Relaxed crystal structures

KTa3Si6N12 (P-62m), relaxed in r2SCAN:
{"group": "P-62m", "cell": {"a": 5.104, "c": 12.025}, "sites": [["K", "1b", 0, 0, 0.5], ["Ta", "1a", 0, 0, 0], ["Ta", "2c", "1/3", "2/3", 0], ["N", "6i", 0.3336, 0, 0.1054], ["Si", "6i", 0.3345, 0, 0.246], ["N", "6i", 0.6679, 0, 0.2934]]}

KW3Si6N12 (P-62m), relaxed in r2SCAN:
{"group": "P-62m", "cell": {"a": 5.022, "c": 14.036}, "sites": [["K", "1b", 0, 0, 0.5], ["W", "1a", 0, 0, 0], ["W", "2c", "1/3", "2/3", 0], ["N", "6i", 0.3335, 0, 0.089], ["Si", "6i", 0.3336, 0, 0.212], ["N", "6i", 0.6672, 0, 0.2483]]}

KTaW2Si6N12 (P-62m), relaxed in r2SCAN:
{"group": "P-62m", "cell": {"a": 5.04, "c": 12.044}, "sites": [["K", "1b", 0, 0, 0.5], ["Ta", "1a", 0, 0, 0], ["W", "2c", "1/3", "2/3", 0], ["N", "6i", 0.3366, 0, 0.1054], ["Si", "6i", 0.3344, 0, 0.2456], ["N", "6i", 0.668, 0, 0.2937]]}

KTiW3Si8N16 (P-6m2), relaxed in r2SCAN:
{"group": "P-6m2", "cell": {"a": 5.803, "c": 12.055}, "sites": [["K", "1b", 0, 0, 0.5], ["Ti", "1a", 0, 0, 0], ["W", "3j", 0.4995, 0.5005, 0], ["N", "2i", "2/3", "1/3", 0.1042], ["N", "6n", 0.167, 0.833, 0.102], ["Si", "2i", "2/3", "1/3", 0.2467], ["Si", "6n", 0.1672, 0.8328, 0.2426], ["N", "2h", "1/3", "2/3", 0.2896], ["N", "6n", 0.8342, 0.1658, 0.2904]]}

NaTiW3Si8N16 (P-6m2), relaxed in r2SCAN:
{"group": "P-6m2", "cell": {"a": 5.801, "c": 11.254}, "sites": [["Na", "1b", 0, 0, 0.5], ["Ti", "1a", 0, 0, 0], ["W", "3j", 0.4997, 0.5003, 0], ["N", "2i", "2/3", "1/3", 0.1123], ["N", "6n", 0.1669, 0.8331, 0.109], ["Si", "2i", "2/3", "1/3", 0.2654], ["Si", "6n", 0.1675, 0.8325, 0.2595], ["N", "2h", "1/3", "2/3", 0.3093], ["N", "6n", 0.8348, 0.1652, 0.3115]]}

LiTiW3Si8N16 (P-6m2), relaxed in r2SCAN:
{"group": "P-6m2", "cell": {"a": 5.799, "c": 10.678}, "sites": [["Li", "1b", 0, 0, 0.5], ["Ti", "1a", 0, 0, 0], ["W", "3j", 0.4997, 0.5003, 0], ["N", "2i", "2/3", "1/3", 0.119], ["N", "6n", 0.1668, 0.8332, 0.1146], ["Si", "2i", "2/3", "1/3", 0.2807], ["Si", "6n", 0.1677, 0.8323, 0.2732], ["N", "2h", "1/3", "2/3", 0.3251], ["N", "6n", 0.8355, 0.1645, 0.3286]]}

LiTiW3Si8N16 (R3m), relaxed in r2SCAN:
{"group": "R3m", "cell": {"a": 5.803, "c": 32.088}, "sites": [["Li", "3a", 0, 0, 0.1601], ["Ti", "3a", 0, 0, -0.0006], ["W", "9b", 0.4997, 0.5003, 0], ["N", "3a", "2/3", "1/3", 0.0399], ["N", "3a", "2/3", "1/3", -0.0387], ["N", "9b", 0.1663, 0.8337, 0.0379], ["N", "9b", 0.1682, 0.8318, -0.0386], ["Si", "3a", "2/3", "1/3", 0.0936], ["Si", "3a", "2/3", "1/3", -0.0924], ["Si", "9b", 0.168, 0.832, 0.0905], ["Si", "9b", 0.1654, 0.8346, -0.0916], ["N", "3a", "1/3", "2/3", 0.1079], ["N", "3a", "1/3", "2/3", -0.1101], ["N", "9b", 0.836, 0.164, 0.1094], ["N", "9b", 0.8333, 0.1667, -0.1085]]}

GaTiW3Si8N16 (P-6m2), relaxed in r2SCAN:
{"group": "P-6m2", "cell": {"a": 5.806, "c": 11.836}, "sites": [["Ga", "1b", 0, 0, 0.5], ["Ti", "1a", 0, 0, 0], ["W", "3j", 0.4995, 0.5005, 0], ["N", "2i", "2/3", "1/3", 0.1061], ["N", "6n", 0.167, 0.833, 0.1037], ["Si", "2i", "2/3", "1/3", 0.2513], ["Si", "6n", 0.1675, 0.8325, 0.247], ["N", "2h", "1/3", "2/3", 0.2945], ["N", "6n", 0.8343, 0.1657, 0.2952]]}

LiTiW3Si8N16 (P63/mmc), relaxed in r2SCAN:
{"group": "P6_3/mmc", "cell": {"a": 5.8, "c": 20.844}, "sites": [["Li", "2a", 0, 0, 0], ["Ti", "2b", 0, 0, 0.25], ["W", "6h", 0.4998, 0.5002, 0.25], ["N", "4f", "2/3", "1/3", 0.3111], ["N", "12k", 0.1668, 0.8332, 0.3087], ["Si", "4f", "2/3", "1/3", 0.3941], ["Si", "12k", 0.1679, 0.8321, 0.3899], ["N", "4f", "1/3", "2/3", 0.4165], ["N", "12k", 0.8357, 0.1643, 0.4183]]}
